Computed properties of Ti6AlInO2 (Amm2)

This crystal was built from Ti3GaO (Cmcm; itself a constructed crystal) by replacing Ga by In, then replacing 50% of the In by Al in an ordered pattern.

The geometry is from r2SCAN (VASP, 520 eV cutoff) under symmetry constraints. Values from PBEsol (GPAW) and the machine-learned potential SevenNet-0 follow a separate relaxation.

Computing times, on virtual CPUs of a shared Intel Xeon server
Method | k-points | One run
r2SCAN (VASP) | 11×11×4 | not given
r2SCAN (GPAW) | 11×11×4 | 25 min on 8 CPUs
PBEsol (GPAW) | 11×11×4 | 7.6 min on 8 CPUs
SCAN+rVV10 (VASP) | 11×11×4 | not given
SevenNet-0 | n/a | under 1 s on 1 CPU
PBEsol+DMFT (w2dynamics) | 12×12×4 | not given
One run is the wall time to compute the 10-atom cell from scratch, at fixed geometry with those k-points, plus any analysis of its bands, orbitals and charges, which differs between methods. DMFT's k-points and times are for primitive cells, which can have fewer atoms, and one run covers its bands and all the iterations of its loop.

The density of states is a broadened average over interpolated bands, and can be 20% or more from the value at the Fermi level itself. The k-mesh alone can make changes of about 3% in the density of states, so its trend here is hardly resolved.

Property | r2SCAN | PBEsol | SevenNet-0
Formation energy (eV/atom) | −1.341 | −1.296 | −1.176
Volume per atom (Å³) | 14.33 | 14.03 | 14.61
Bulk modulus (GPa) | n/a | n/a | 123
Density of states within 0.4 eV of E_F (states/eV per atom) | 0.60 | 0.65 | n/a

It has no band gap in r2SCAN, and the states at the Fermi level are mainly Ti d. Dynamical mean-field theory (PBEsol+DMFT in w2dynamics; U = 4.6 eV and J = 0.57 eV on Ti d; a static U of 8 eV on O p) describes the paramagnet at 600 K. Such results depend on U and J, and some true Mott insulators stay metals. The paramagnet is a Fermi liquid. It has a mass enhancement of 1.3 and no large unscreened d moment.

At 0 K, SevenNet-0 finds no imaginary vibration in a supercell of 80 atoms. Its r2SCAN energy of mixing from Ti3InO and Ti3AlO in the Cmcm structure is +4 meV/atom.

{"space_group": "Amm2 (No. 38)", "abc_angstrom": [8.672, 3.039, 10.872], "angles": [90, 90, 90], "sites": [["O", "4c", 0.2513, 0, 0.9994], ["Ti", "2b", 0.5, 0, 0.0305], ["Ti", "2a", 0, 0, 0.9774], ["Ti", "4c", 0.2849, 0, 0.3719], ["Ti", "4c", 0.2327, 0, 0.6255], ["Al", "2b", 0.5, 0, 0.7468], ["In", "2a", 0, 0, 0.2517]]}